Relaxed structures: P63/m Nb3S4(10-10) on Fm-3m LaH2(111)

2 cells of Nb3S4(10-10) on 5 of LaH2(111), with [0001] along [1-21]; the film is strained by +4.2% and +2.2% in the plane and −2.2% along its normal. The learned potential PET-MAD placed the film on the substrate, for up to three pairs of terminations. DFT then relaxed up to 6 Å on each side of the interface, with the rest of the substrate held and the rest of the film rigid, and the same atoms of each slab alone.

The interface (40 H, 20 La, 24 Nb and 32 S atoms), relaxed in r2SCAN+rVV10:
116
Lattice="0 6.9207 0 -9.9893 -3.4604 0 0 0 40.96" pbc="T T F"
H -5.997 -1.154 6.779
H -7.995 2.306 6.779
H -3.999 2.307 6.779
H -0.004 2.307 6.779
H -2.001 5.767 6.779
La -7.993 -0.002 7.672
La -3.997 -0.002 7.672
La -5.995 3.458 7.672
La -1.999 3.458 7.672
La -0.001 6.918 7.672
H -8.001 -2.311 8.391
H -6.003 1.149 8.391
H -2.007 1.149 8.391
H -4.005 4.609 8.391
H -0.009 4.609 8.391
H -7.992 0.002 10.013
H -3.996 0.002 10.013
H -0.001 0.002 10.013
H -5.994 3.462 10.013
H -1.998 3.462 10.013
La -7.989 -2.308 10.862
La -9.987 1.153 10.862
La -5.991 1.153 10.862
La -1.996 1.153 10.862
La -3.994 4.613 10.862
H -5.994 -1.153 11.68
H -7.991 2.307 11.68
H -3.996 2.307 11.68
H 0 2.307 11.68
H -1.998 5.767 11.68
H -7.991 -2.307 13.312
H -5.994 1.154 13.312
H -1.998 1.153 13.312
H -3.996 4.614 13.312
H 0 4.614 13.312
La -5.997 -1.115 14.037
La -7.966 2.299 14.075
La -4.016 2.305 14.082
La -0.014 2.299 14.08
La -1.987 5.767 14.076
H -3.985 -0.007 14.836
H -8.013 -0.009 14.891
H -5.999 3.502 14.898
H -9.97 3.44 14.984
H -1.999 3.463 15.009
H -6.002 -1.054 16.481
H -1.984 1.124 16.532
H -9.983 -1.166 16.61
H -7.957 2.28 16.571
H -4.045 2.265 16.573
H -3.978 4.603 16.638
H -1.993 5.74 16.59
H -8.015 -2.307 16.82
H -0.009 4.586 16.795
La -7.95 -0.019 17.328
La -4.044 -0.023 17.287
La -5.986 3.498 17.345
La -9.972 3.426 17.439
La -2.036 3.429 17.458
H -6.003 1.258 18.261
S -1.115 1.623 19.538
S -1.099 5.16 19.565
S -4.188 3.381 19.745
S -7.723 3.378 19.819
S -4.075 -0.105 20.036
S -7.924 -0.108 20.114
Nb -6.041 -1.684 20.322
Nb -6.043 1.495 20.277
Nb -0.43 -0.054 21.208
Nb -0.455 3.367 21.175
Nb -2.772 1.708 21.39
Nb -2.771 5.048 21.399
Nb -7.061 3.362 22.306
Nb -7.018 -0.075 22.393
S -9.078 -1.816 22.61
S -9.085 1.657 22.599
S -5.253 1.675 22.597
S -5.258 5.075 22.625
S -2.091 -0.081 22.989
S -2.057 3.375 23.038
Nb -9.776 -0.082 24.413
Nb -9.776 3.378 24.413
S -7.342 -0.079 24.911
S -7.342 3.382 24.911
S -0.872 1.658 25.792
S -0.872 5.119 25.792
Nb -8.429 -1.798 26.291
Nb -8.429 1.662 26.291
S -6.159 -1.784 27.675
S -6.159 1.676 27.675
S -9.122 -0.079 28.106
S -2.924 -0.049 28.132
S -9.122 3.381 28.106
S -2.924 3.411 28.132
Nb -1.147 1.669 28.367
Nb -1.147 5.129 28.367
Nb -5.448 -0.058 29.269
Nb -5.448 3.403 29.269
Nb -7.753 -1.792 29.554
Nb -7.753 1.668 29.554
Nb -2.065 -0.06 30.437
Nb -2.065 3.401 30.437
S -4.085 1.67 30.711
S -0.288 1.67 30.682
S -4.085 5.131 30.711
S -0.288 5.13 30.682
S -7.034 -0.062 31.158
S -7.034 3.398 31.158
Nb -4.795 -0.059 32.556
Nb -4.795 3.401 32.556
S -2.302 -0.06 33.028
S -2.302 3.4 33.028
S -5.857 -1.788 34.014
S -5.857 1.673 34.014
Nb -3.537 1.672 34.246
Nb -3.537 5.133 34.246

The strained slab of P63/m Nb3S4(10-10) alone (24 Nb and 32 S atoms), relaxed in r2SCAN+rVV10:
56
Lattice="0 6.9207 0 -9.9893 -3.4604 0 0 0 28" pbc="T T F"
S -1.06 1.669 6.715
S -1.06 5.129 6.715
S -4.123 -0.06 6.975
S -4.123 3.401 6.975
S -7.7 -0.062 7.077
S -7.7 3.399 7.077
Nb -5.951 -1.791 7.507
Nb -5.951 1.669 7.507
Nb -0.272 -0.064 8.252
Nb -0.272 3.396 8.252
Nb -2.8 1.673 8.431
Nb -2.8 5.134 8.431
Nb -7.01 -0.06 9.484
Nb -7.01 3.4 9.484
S -9.02 -1.79 9.703
S -9.02 1.67 9.703
S -5.228 -1.79 9.812
S -5.228 1.671 9.812
S -2.004 -0.058 9.994
S -2.004 3.402 9.994
Nb -9.806 -0.061 11.511
Nb -9.806 3.4 11.511
S -7.372 -0.058 12.008
S -7.372 3.403 12.008
S -0.902 1.68 12.889
S -0.902 5.14 12.889
Nb -8.459 -1.777 13.389
Nb -8.459 1.684 13.389
S -6.189 -1.763 14.773
S -6.189 1.697 14.773
S -9.152 -0.058 15.203
S -2.954 -0.028 15.23
S -9.152 3.402 15.203
S -2.954 3.432 15.23
Nb -1.177 1.69 15.465
Nb -1.177 5.15 15.465
Nb -5.478 -0.037 16.366
Nb -5.478 3.424 16.366
Nb -7.783 -1.771 16.652
Nb -7.783 1.689 16.652
Nb -2.095 -0.039 17.535
Nb -2.095 3.422 17.535
S -4.115 1.691 17.808
S -0.318 1.691 17.78
S -4.115 5.152 17.808
S -0.318 5.151 17.78
S -7.064 -0.041 18.256
S -7.064 3.419 18.256
Nb -4.825 -0.038 19.654
Nb -4.825 3.423 19.654
S -2.332 -0.039 20.126
S -2.332 3.421 20.126
S -5.887 -1.767 21.111
S -5.887 1.694 21.111
Nb -3.567 1.693 21.344
Nb -3.567 5.154 21.344

The interface (40 H, 20 La, 24 Nb and 32 S atoms), relaxed in r2SCAN+rVV10:
116
Lattice="0 6.9207 0 -9.9893 -3.4604 0 0 0 40.96" pbc="T T F"
H -5.997 -1.154 6.769
H -7.995 2.306 6.769
H -3.999 2.307 6.769
H -0.004 2.307 6.769
H -2.001 5.767 6.769
La -7.993 -0.002 7.663
La -3.997 -0.002 7.663
La -5.995 3.458 7.663
La -1.999 3.458 7.663
La -0.001 6.918 7.663
H -8.001 -2.311 8.382
H -6.003 1.149 8.382
H -2.007 1.149 8.382
H -4.005 4.609 8.382
H -0.009 4.609 8.382
H -7.992 0.002 10.003
H -3.996 0.002 10.003
H -0.001 0.002 10.003
H -5.994 3.462 10.003
H -1.998 3.462 10.003
La -7.989 -2.308 10.853
La -9.987 1.153 10.853
La -5.991 1.153 10.853
La -1.996 1.153 10.853
La -3.994 4.613 10.853
H -5.994 -1.153 11.671
H -7.991 2.307 11.671
H -3.996 2.307 11.671
H 0 2.307 11.671
H -1.998 5.767 11.671
H -7.991 -2.307 13.302
H -5.994 1.154 13.302
H -1.998 1.153 13.302
H -3.996 4.614 13.302
H 0 4.614 13.302
La -8.001 2.354 14.043
La -5.979 -1.184 14.086
La -0.032 2.335 14.065
La -2.002 5.748 14.137
La -3.987 2.27 14.182
H -8.006 0.029 14.666
H -0.011 0.026 14.81
H -5.966 3.471 14.986
H -3.973 -0.061 15.125
H -2.024 3.444 15.085
H -5.781 1.129 16.417
H -8.01 2.416 16.428
H -5.881 -1.276 16.54
H -9.963 -1.112 16.465
H -2.13 5.711 16.667
H -3.869 2.284 16.755
La -7.888 0.067 17.016
La -0.064 0.01 17.194
La -6.052 3.421 17.477
La -1.843 3.378 17.51
La -4.084 -0.059 17.6
H -8.121 -2.213 17.712
H -3.878 4.524 17.942
H -9.86 1.248 17.954
H -2.05 1.085 18.121
Nb -8.62 -1.865 19.512
Nb -8.652 1.565 19.479
S -6.177 1.503 19.636
S -6.167 -1.8 19.78
S -9.88 -0.158 20.721
S -9.823 3.317 20.683
Nb -7.32 -0.107 21.199
Nb -7.27 3.271 21.161
S -5.084 -0.136 22.599
S -5.077 3.304 22.598
S -8.027 -1.881 22.997
S -8.04 1.599 23.018
S -1.846 1.584 23.047
S -1.839 5.047 23.045
Nb -0.08 3.31 23.318
Nb -0.067 6.783 23.307
Nb -4.353 1.581 24.209
Nb -4.358 5.048 24.198
Nb -6.691 -0.134 24.486
Nb -6.688 3.329 24.486
Nb -0.997 1.587 25.387
Nb -0.997 5.047 25.387
S -3.006 -0.156 25.645
S -9.206 -0.131 25.621
S -9.206 3.329 25.621
S -3.006 3.305 25.645
S -5.967 -1.859 26.075
S -5.967 1.601 26.075
Nb -3.71 1.581 27.463
Nb -3.71 5.041 27.463
S -1.276 1.578 27.961
S -1.276 5.038 27.961
S -4.796 -0.16 28.841
S -4.796 3.301 28.841
Nb -2.363 -0.164 29.341
Nb -2.363 3.297 29.341
S -0.175 3.303 30.831
S -0.175 6.763 30.831
S -6.963 -1.887 31.033
S -6.963 1.573 31.033
S -3.163 1.571 31.156
S -3.163 5.032 31.156
Nb -5.169 -0.156 31.357
Nb -5.169 3.305 31.357
Nb -9.476 -1.886 32.456
Nb -9.476 1.574 32.456
Nb -1.863 -0.162 32.613
Nb -1.863 3.298 32.613
Nb -6.256 -1.893 33.306
Nb -6.256 1.567 33.306
S -4.524 -0.162 33.764
S -4.524 3.299 33.764
S -8.079 -0.158 33.856
S -8.079 3.302 33.856
S -1.188 1.568 34.198
S -1.188 5.029 34.198

The strained slab of P63/m Nb3S4(10-10) alone (24 Nb and 32 S atoms), relaxed in r2SCAN+rVV10:
56
Lattice="0 6.9207 0 -9.9893 -3.4604 0 0 0 28" pbc="T T F"
Nb -8.594 -1.875 6.602
Nb -8.594 1.585 6.602
S -6.26 -1.876 6.875
S -6.26 1.585 6.875
S -9.829 -0.146 7.818
S -9.829 3.315 7.818
Nb -7.35 -0.145 8.303
Nb -7.35 3.315 8.303
S -5.101 -0.15 9.765
S -5.101 3.311 9.765
S -8.053 -1.873 10.18
S -8.053 1.588 10.18
S -1.844 1.583 10.191
S -1.844 5.043 10.191
Nb -0.074 3.313 10.449
Nb -0.074 6.773 10.449
Nb -4.355 1.58 11.36
Nb -4.355 5.04 11.36
Nb -6.711 -0.137 11.645
Nb -6.711 3.323 11.645
Nb -1.01 1.583 12.535
Nb -1.01 5.043 12.535
S -3.02 -0.16 12.793
S -9.219 -0.135 12.769
S -9.219 3.325 12.769
S -3.02 3.3 12.793
S -5.981 -1.863 13.223
S -5.981 1.597 13.223
Nb -3.724 1.577 14.611
Nb -3.724 5.037 14.611
S -1.29 1.573 15.109
S -1.29 5.034 15.109
S -4.81 -0.164 15.99
S -4.81 3.296 15.99
Nb -2.377 -0.168 16.489
Nb -2.377 3.293 16.489
S -0.189 3.299 17.98
S -0.189 6.759 17.98
S -6.977 -1.891 18.181
S -6.977 1.569 18.181
S -3.177 1.567 18.305
S -3.177 5.028 18.305
Nb -5.182 -0.16 18.505
Nb -5.182 3.3 18.505
Nb -9.489 -1.891 19.604
Nb -9.489 1.569 19.604
Nb -1.876 -0.166 19.761
Nb -1.876 3.294 19.761
Nb -6.269 -1.898 20.455
Nb -6.269 1.563 20.455
S -4.538 -0.166 20.913
S -4.538 3.294 20.913
S -8.093 -0.162 21.005
S -8.093 3.298 21.005
S -1.202 1.564 21.346
S -1.202 5.024 21.346
